Relaxed crystal structures

Cs2AgNdBr6 (Fm-3m), relaxed in r2SCAN+rVV10:
{"group": "Fm-3m", "cell": {"a": 11.329}, "sites": [["Cs", "8c", 0.25, 0.25, 0.25], ["Ag", "4a", 0, 0, 0], ["Nd", "4b", 0.5, 0.5, 0.5], ["Br", "24e", 0.2477, 0, 0]]}

CsBeCl3 (R3m), relaxed in r2SCAN+rVV10:
{"group": "R3m", "cell": {"a": 7.093, "c": 9.717}, "sites": [["Cs", "3a", 0, 0, 0], ["Be", "3a", 0, 0, 0.3881], ["Cl", "9b", 0.1559, 0.8441, 0.3713]]}
